Relaxed surfaces of Bi2SBa4 (Pbam)

Miller indices refer to the conventional cell with roughly a = 8.8 Å, b = 13.9 Å, c = 4.9 Å. A slab's termination, or an adsorbate's site, needn't be the most stable one. Unless it was free, the lattice is the bulk crystal's, which may come from another functional.

A (111) slab (24 Ba, 12 Bi and 6 S atoms), relaxed in r2SCAN+rVV10:
42
Lattice="10.0891 0 0 2.6051 14.4379 0 0 0 27.0932" pbc="T T F"
Ba 1.187 2.709 8.004
Ba 5.553 5.166 8.282
Bi 2.95 10.281 8.497
Ba 11.722 13.341 8.677
Bi 7.99 2.735 8.771
Ba 9.763 9.594 9.164
S 2.606 4.847 9.523
Ba 5.224 0.82 9.816
Bi 6.889 7.741 9.862
S 8.917 12.455 9.861
Ba 5.801 11.296 10.085
Bi 1.822 0.351 10.33
Ba 3.377 7.65 10.68
Ba 9.524 5.516 10.758
Ba 8.895 1.33 12.061
Ba 2.904 3.484 12.326
Bi 10.501 8.616 12.437
Ba 9.231 11.995 12.924
Bi 5.571 1.304 13.178
Ba 7.141 8.19 13.335
S 9.923 3.843 13.547
S 6.181 11.062 13.547
Ba 5.221 13.934 13.759
Bi 4.187 6.382 13.915
Ba 3.132 10.129 14.169
Bi 11.951 13.508 14.656
Ba 6.854 4.202 14.767
Ba 10.951 6.356 15.032
Ba 10.322 2.171 16.336
Ba 6.381 0.036 16.413
Bi 7.935 7.335 16.764
Ba 6.562 10.828 17.009
S 3.446 9.669 17.232
Bi 5.474 14.383 17.232
Ba 4.534 6.866 17.278
S 7.152 2.839 17.57
Ba 2.6 12.53 17.929
Bi 1.768 4.951 18.322
Ba 10.73 8.783 18.416
Bi 9.413 11.843 18.596
Ba 4.205 2.52 18.811
Ba 8.571 4.978 19.089

A (101) slab (24 Ba, 12 Bi and 6 S atoms), relaxed in r2SCAN+rVV10:
42
Lattice="10.0891 0 0 0 13.7462 0 0 0 29.1838" pbc="T T F"
Ba 5.537 6.299 8.189
Ba 1.23 4.07 8.596
Bi 6.707 9.229 8.946
Bi 8.06 4.159 9.275
S 2.561 6.659 9.362
Ba 3.386 9.661 9.743
Ba 9.555 7.769 10.12
Ba 9.123 0.566 10.31
Ba 5.223 2.794 10.829
Bi 0.514 11.243 10.945
Bi 1.813 2.475 11.522
S 6.336 0.21 11.811
Ba 7.148 11.019 11.886
Ba 2.886 6.206 12.436
Ba 3.2 13.04 12.549
Ba 8.905 4.012 12.806
Bi 4.143 9.523 13.164
S 9.949 6.859 13.402
Bi 5.553 4.334 13.852
Ba 0.797 9.715 14.099
Ba 6.868 7.61 14.327
Ba 6.631 0.737 14.857
Ba 2.614 2.842 15.084
Bi 7.947 11.207 15.332
S 3.551 13.732 15.782
Bi 9.356 2.65 16.02
Ba 4.594 10.886 16.378
Ba 0.21 6.167 16.635
Ba 0.524 13.079 16.748
Ba 6.352 4.146 17.298
S 7.164 7.083 17.373
Bi 1.598 9.348 17.662
Bi 2.896 4.37 18.239
Ba 8.276 9.668 18.355
Ba 4.377 7.439 18.874
Ba 3.945 0.896 19.064
Ba 0.024 2.787 19.441
S 0.85 13.532 19.822
Bi 5.44 11.033 19.909
Bi 6.793 2.356 20.238
Ba 2.18 10.943 20.588
Ba 7.963 13.172 20.995

A (001) slab (24 Ba, 12 Bi and 6 S atoms), relaxed in r2SCAN+rVV10:
42
Lattice="8.6894 0 0 0 13.7462 0 0 0 31.1802" pbc="T T F"
Ba 3.315 4.129 8.145
Ba 5.374 9.617 8.145
S 4.345 6.873 8.46
Bi 5.164 2.465 10.435
Bi 0.831 4.235 10.385
Bi 7.859 9.511 10.385
Bi 3.525 11.281 10.435
Ba 6.495 6.091 10.504
Ba 2.195 7.655 10.504
Ba 2.133 0.731 10.653
Ba 6.556 13.016 10.653
Ba 7.546 2.842 13.017
Ba 3.206 4.051 13.018
Ba 5.483 9.695 13.018
Ba 1.144 10.904 13.017
S 0 0 13.083
S 4.345 6.873 13.098
Ba 2.039 0.691 15.602
Bi 5.116 2.527 15.599
Bi 0.772 4.346 15.581
Ba 6.384 6.182 15.578
Ba 2.306 7.564 15.578
Bi 7.918 9.4 15.581
Bi 3.573 11.219 15.599
Ba 6.651 13.056 15.602
S 0 0 18.082
S 4.345 6.873 18.097
Ba 7.551 2.822 18.162
Ba 3.201 4.031 18.163
Ba 5.488 9.715 18.163
Ba 1.138 10.924 18.162
Ba 6.478 6.142 20.528
Ba 2.211 7.604 20.528
Ba 2.15 0.782 20.676
Bi 0.819 4.408 20.746
Bi 7.87 9.338 20.746
Ba 6.539 12.964 20.676
Bi 5.175 2.638 20.795
Bi 3.514 11.109 20.795
S 0 0 22.721
Ba 7.66 2.744 23.035
Ba 1.029 11.002 23.035
